Relaxed surfaces of Ni3N (P6322)

Miller indices refer to the conventional cell with roughly a = 4.6 Å, c = 4.2 Å. A slab's termination, or an adsorbate's site, needn't be the most stable one. Unless it was free, the lattice is the bulk crystal's, which may come from another functional.

A (11-21) slab (24 N and 72 Ni atoms), relaxed in r2SCAN:
96
Lattice="7.9218 0 0 0 9.6311 0 0 0 26.0551" pbc="T T F"
N 5.301 8.745 7.203
Ni 5.285 0.719 7.866
Ni 7.857 0.76 7.939
N 6.58 2.053 7.933
Ni 3.83 5.502 7.939
N 2.552 6.798 7.902
Ni 2.779 0.818 8.022
Ni 1.292 5.52 7.982
Ni 6.78 5.565 8.026
Ni 3.902 8.122 8.048
Ni 6.617 8.085 8.14
Ni 2.576 3.339 8.237
Ni 5.288 3.305 8.167
Ni 1.326 8.119 8.182
Ni 7.885 3.32 8.253
N 1.357 0.171 8.896
N 5.302 4.986 8.881
Ni 1.292 1.826 9.844
Ni 3.989 1.829 9.849
Ni 2.672 6.647 9.845
Ni 5.242 6.651 9.8
Ni 6.621 1.826 9.864
Ni 0.013 6.65 9.866
N 2.64 3.118 10.008
N 6.595 7.933 10.004
Ni 1.269 4.396 10.153
Ni 3.981 4.402 10.185
Ni 6.597 4.388 10.193
Ni 0.015 9.224 10.174
Ni 2.668 9.192 10.171
Ni 5.263 9.217 10.178
N 5.303 1.249 11.03
N 1.348 6.064 11.021
Ni 7.919 2.885 11.846
Ni 3.966 7.706 11.836
Ni 2.652 2.906 11.864
Ni 5.263 2.907 11.878
Ni 1.301 7.723 11.86
Ni 6.617 7.715 11.859
N 6.596 4.2 12.026
N 2.637 9.013 12.007
Ni 1.298 0.669 12.167
Ni 3.96 0.682 12.2
Ni 6.628 0.658 12.191
Ni 0.014 5.484 12.197
Ni 2.667 5.468 12.175
Ni 5.258 5.492 12.164
N 1.324 2.323 13.03
N 5.285 7.144 13.025
Ni 1.297 3.975 13.892
Ni 3.975 3.983 13.858
Ni 6.628 3.998 13.88
Ni -0.001 8.785 13.855
Ni 2.667 8.809 13.865
Ni 5.259 8.797 13.888
N 6.598 0.454 14.048
N 2.635 5.266 14.029
Ni 5.262 1.744 14.195
Ni 0.005 1.761 14.22
Ni 2.656 1.752 14.196
Ni 1.302 6.56 14.177
Ni 3.958 6.581 14.209
Ni 6.613 6.561 14.191
N 5.309 3.402 15.034
N 1.342 8.218 15.025
Ni 3.976 0.243 15.881
Ni 1.302 0.25 15.877
Ni 6.629 0.275 15.884
Ni 0.021 5.064 15.87
Ni 2.636 5.079 15.862
Ni 5.23 5.071 15.902
N 6.601 6.349 16.047
N 2.634 1.533 16.052
Ni 3.973 2.817 16.189
Ni 6.633 2.82 16.21
Ni 0.028 7.638 16.206
Ni 2.66 7.641 16.191
Ni 5.253 7.641 16.211
Ni 1.281 2.815 16.255
N 1.341 4.48 17.174
N 5.318 9.295 17.159
Ni 3.924 6.147 17.802
Ni 6.537 6.128 17.819
Ni 5.287 1.347 17.873
Ni 2.656 1.382 17.915
Ni 1.327 6.161 17.889
Ni 7.863 1.345 18.007
Ni 2.819 3.902 18.029
Ni 6.74 8.648 18.034
Ni 5.253 3.947 18.073
Ni 7.791 3.965 18.116
N 2.619 7.413 18.122
Ni 3.896 8.707 18.116
N 6.512 2.669 18.153
Ni 1.324 8.747 18.19
N 1.341 0.722 18.852

A (11-21) slab (12 N and 36 Ni atoms), relaxed in r2SCAN with the first 16 atoms held:
48
Lattice="6.2352 0 0 1.2029 6.1181 0 0 0 25.234" pbc="T T F"
N 1.923 3.291 11.015
Ni 5.209 4.284 11.836
Ni 2.307 0.21 11.862
Ni 0.651 2.223 11.862
N 5.041 2.437 12.021
Ni 4.894 0.584 12.18
Ni 3.195 2.628 12.206
Ni 1.518 4.69 12.18
N 4.803 5.66 13.028
Ni 0.651 0.536 13.849
Ni 5.187 2.579 13.875
Ni 3.531 4.592 13.875
N 1.686 4.806 14.034
Ni 3.195 0.941 14.193
Ni 1.539 2.953 14.193
Ni 6.075 4.997 14.219
N 3.571 4.689 7.182
Ni 2.376 3.618 7.84
N 6.778 3.757 7.928
Ni 6.944 5.576 7.945
Ni 3.895 1.643 8.026
Ni 4.917 3.971 8.034
Ni 3.242 6.102 8.143
Ni 6.577 1.975 8.199
N 5.269 0.915 8.915
Ni 2.314 1.907 9.848
Ni 6.858 3.935 9.843
Ni 5.215 5.932 9.828
N 2.167 0.056 10.01
Ni 0.319 0.266 10.187
Ni 4.89 2.33 10.185
Ni 3.223 4.327 10.174
N 6.476 1.924 15.034
Ni 5.239 0.81 15.911
Ni 3.518 2.917 15.87
Ni 1.835 4.923 15.867
N 3.388 1.064 16.048
Ni 1.536 1.279 16.198
Ni 6.071 3.325 16.184
Ni 4.424 5.32 16.241
N 3.11 4.321 17.181
Ni 3.58 1.158 17.823
Ni 6.434 5.215 17.811
Ni 1.838 3.22 17.896
Ni 2.641 5.838 18.029
Ni 6.075 1.594 18.066
N 6.273 3.395 18.14
Ni 4.46 3.525 18.112

A (10-11) slab (16 N and 48 Ni atoms), relaxed in r2SCAN:
64
Lattice="4.5737 0 0 0 11.6015 0 0 0 25.555" pbc="T T F"
Ni 1.219 0.145 7.175
Ni 0.798 2.401 7.703
Ni 3.005 8.17 7.795
Ni 3.816 10.637 8.007
Ni 1.524 4.853 8.101
N 2.299 3.207 8.155
N 4.541 8.972 8.156
Ni 3.125 1.563 8.348
Ni 0.747 7.34 8.438
N 2.295 11.482 8.549
N 0.023 5.67 8.646
Ni 3.818 4.004 8.768
Ni 1.5 9.772 8.79
Ni 3.067 6.393 9.387
Ni 0.754 0.654 9.455
Ni 1.539 3.108 9.908
Ni 3.808 8.928 9.92
Ni 0.738 5.542 10.386
Ni 3.018 11.365 10.352
Ni 3.842 2.214 10.81
Ni 1.565 8.017 10.81
N 4.558 0.51 11.108
N 2.289 6.315 11.088
Ni 3.099 4.648 11.309
Ni 0.814 10.448 11.315
N 2.321 2.968 11.569
N 0.035 8.776 11.568
Ni 1.536 1.291 11.838
Ni 3.828 7.092 11.818
Ni 0.791 3.755 12.296
Ni 3.074 9.563 12.296
Ni 3.794 0.385 12.788
Ni 1.507 6.198 12.767
Ni 3.077 2.829 13.259
Ni 0.787 8.622 13.259
Ni 3.822 5.293 13.717
Ni 1.541 11.093 13.737
N 0.034 3.615 13.986
N 2.322 9.409 13.987
Ni 0.812 1.936 14.246
Ni 3.101 7.737 14.24
N 2.271 6.074 14.447
N 0.002 0.269 14.467
Ni 1.555 4.37 14.745
Ni 3.852 10.169 14.745
Ni 3.025 1.041 15.169
Ni 0.731 6.82 15.203
Ni 3.826 3.476 15.647
Ni 1.522 9.257 15.635
Ni 3.041 5.93 16.1
Ni 0.78 0.191 16.168
Ni 1.531 2.58 16.787
Ni 3.787 8.413 16.765
N 2.31 0.913 16.909
N 0.008 6.703 17.006
Ni 3.034 10.845 17.117
Ni 0.838 5.02 17.207
N 0.012 3.377 17.4
N 2.254 9.214 17.399
Ni 3.811 1.731 17.454
Ni 1.53 7.548 17.548
Ni 0.718 10.015 17.76
Ni 3.085 4.182 17.852
Ni 3.506 6.439 18.38

A (11-22) slab (14 N and 42 Ni atoms), relaxed in r2SCAN:
56
Lattice="6.2352 0 0 0 7.9218 0 0 0 23.8373" pbc="T T F"
Ni 2.666 2.63 7.108
Ni 2.465 5.312 7.119
N 3.802 6.56 7.182
Ni 2.56 7.879 7.227
N 0.673 5.296 7.3
Ni 5.122 5.304 7.478
Ni 5.044 7.858 7.583
Ni 5.016 2.764 7.665
Ni 0.87 1.307 8.489
Ni 0.821 3.938 8.478
Ni 0.849 6.64 8.513
N 5.275 1.339 8.708
N 2.128 2.631 8.783
Ni 3.418 1.283 9.1
Ni 3.44 3.977 9.082
Ni 3.443 6.609 9.112
Ni 5.438 0.02 10.108
Ni 5.459 2.632 10.121
Ni 5.444 5.255 10.09
N 3.591 5.281 10.382
N 0.464 6.605 10.358
Ni 1.758 2.657 10.62
Ni 1.738 5.267 10.611
Ni 1.769 7.918 10.617
Ni 3.767 1.29 11.645
Ni 3.746 3.952 11.676
Ni 3.779 6.62 11.661
N 1.923 1.334 11.919
N 5.041 2.63 11.919
Ni 0.079 1.29 12.192
Ni 0.1 3.952 12.161
Ni 0.067 6.62 12.176
Ni 2.088 2.657 13.217
Ni 2.108 5.267 13.226
Ni 2.077 7.918 13.22
N 0.255 5.281 13.455
N 3.382 6.605 13.48
Ni 4.643 0.02 13.73
Ni 4.622 2.632 13.717
Ni 4.637 5.255 13.747
Ni 0.428 1.283 14.737
Ni 0.403 6.609 14.725
Ni 0.406 3.977 14.755
N 4.806 1.339 15.129
N 1.718 2.631 15.055
Ni 2.976 1.307 15.349
Ni 2.997 6.64 15.324
Ni 3.025 3.938 15.359
Ni 5.065 2.764 16.173
Ni 5.037 7.858 16.255
Ni 4.959 5.304 16.359
N 3.173 5.296 16.538
Ni 1.286 7.879 16.61
Ni 1.18 2.63 16.73
Ni 1.381 5.312 16.719
N 0.044 6.56 16.656

A (0001) slab (12 N and 36 Ni atoms), relaxed in r2SCAN:
48
Lattice="4.5737 0 0 0 7.9218 0 0 0 26.6937" pbc="T T F"
N 2.281 6.612 7.182
Ni 3.002 5.284 8.047
Ni 0.767 6.617 8.046
Ni 3.067 7.915 8.026
Ni 0.7 1.324 8.157
Ni 3.11 2.71 8.157
Ni 0.833 3.89 8.193
N 2.289 1.362 9.002
N 4.567 5.239 9.044
Ni 1.511 0.021 10.166
Ni 3.806 1.291 10.173
Ni 1.537 2.649 10.206
Ni 3.78 3.958 10.182
Ni 1.53 5.265 10.186
Ni 3.841 6.605 10.154
N 4.568 2.624 11.232
N 2.291 6.617 11.201
Ni 3.069 0.004 12.279
Ni 0.756 1.294 12.293
Ni 3.034 2.655 12.294
Ni 0.775 3.957 12.289
Ni 3.04 5.273 12.277
Ni 0.758 6.615 12.275
N 0 5.281 13.338
N 2.287 1.32 13.356
Ni 3.82 1.312 14.417
Ni 1.529 2.655 14.419
Ni 3.792 3.965 14.415
Ni 1.53 5.255 14.4
Ni 3.826 6.616 14.399
Ni 1.512 7.918 14.405
N 4.569 2.656 15.493
N 2.292 6.585 15.462
Ni 0.757 1.304 16.508
Ni 3.02 2.644 16.54
Ni 0.776 3.982 16.528
Ni 3.055 5.252 16.52
Ni 0.75 6.61 16.488
Ni 3.08 7.919 16.512
N 2.294 1.278 17.65
N 4.572 5.323 17.692
Ni 1.587 5.285 18.537
Ni 3.75 6.671 18.537
Ni 1.454 7.851 18.501
Ni 3.858 1.323 18.647
Ni 1.519 2.656 18.648
Ni 3.794 3.954 18.668
N 0.006 2.651 19.512

A (20-21) slab (24 N and 72 Ni atoms), relaxed in r2SCAN:
96
Lattice="4.5737 0 0 0 18.7113 0 0 0 24.7452" pbc="T T F"
Ni 3.035 1.927 7.259
Ni 1.458 8.764 7.493
Ni 3.759 18.157 7.478
N 2.245 0.424 7.694
N 4.542 9.691 7.753
Ni 3.087 15.639 7.828
Ni 0.797 6.237 7.856
Ni 1.461 3.802 8.001
N 2.266 7.221 7.997
Ni 3.622 13.238 8.002
N 4.555 16.614 7.997
Ni 0.759 1.373 8.186
Ni 3.141 10.681 8.209
Ni 3.79 8.157 8.364
Ni 1.499 17.562 8.352
Ni 3.102 5.746 8.726
Ni 0.827 15.127 8.697
Ni 3.832 3.293 9.067
Ni 1.539 12.636 9.072
Ni 0.739 10.155 9.369
N 0.03 13.607 9.424
Ni 3.01 0.781 9.451
N 2.314 4.249 9.493
Ni 1.523 7.67 9.715
Ni 3.802 17.046 9.704
N 4.567 1.75 9.838
N 2.29 11.108 9.778
Ni 0.763 5.192 10.032
Ni 3.046 14.568 10.004
Ni 1.538 2.712 10.314
Ni 3.842 12.069 10.257
Ni 0.796 0.235 10.568
Ni 3.084 9.59 10.565
Ni 3.843 7.116 10.849
Ni 1.55 16.478 10.834
Ni 3.042 4.645 11.197
Ni 0.744 14.007 11.153
N 2.317 8.073 11.328
N 0.025 17.427 11.321
Ni 1.509 11.52 11.442
Ni 3.79 2.176 11.479
N 2.278 14.95 11.632
N 4.569 5.603 11.668
Ni 0.782 9.05 11.766
Ni 3.066 18.406 11.773
Ni 1.543 6.563 12.121
Ni 3.824 15.916 12.094
Ni 0.801 4.086 12.395
Ni 3.088 13.433 12.35
Ni 3.83 10.957 12.624
Ni 1.537 1.603 12.651
Ni 3.069 8.47 12.98
Ni 0.779 17.825 12.972
N 4.564 2.57 13.113
N 2.283 11.917 13.077
Ni 3.796 6 13.303
Ni 1.503 15.344 13.267
N 2.312 0.093 13.424
N 0.03 9.447 13.418
Ni 0.755 12.874 13.548
Ni 3.031 3.513 13.592
Ni 3.837 1.042 13.911
Ni 1.556 10.404 13.896
Ni 0.797 7.93 14.18
Ni 3.083 17.285 14.178
Ni 3.825 14.808 14.431
Ni 1.556 5.451 14.488
Ni 0.759 2.952 14.741
Ni 3.05 12.327 14.714
N 2.28 15.769 14.907
Ni 1.515 0.474 15.041
N 0.004 6.412 14.967
Ni 3.809 9.85 15.03
N 2.317 3.912 15.321
N 0.028 13.27 15.253
Ni 0.723 16.739 15.294
Ni 3.026 7.364 15.376
Ni 3.826 4.884 15.674
Ni 1.545 14.226 15.678
Ni 3.114 2.393 16.048
Ni 0.816 11.774 16.019
Ni 1.503 9.363 16.381
Ni 3.786 18.669 16.394
Ni 0.854 6.839 16.536
Ni 3.046 16.147 16.559
N 2.268 0.906 16.748
Ni 1.335 4.282 16.743
N 4.553 10.299 16.748
Ni 3.748 13.718 16.744
Ni 0.8 1.88 16.917
Ni 3.084 11.283 16.889
N 2.255 7.829 16.993
N 4.532 17.096 17.051
Ni 3.745 8.756 17.253
Ni 1.472 18.074 17.267
Ni 0.748 15.593 17.487
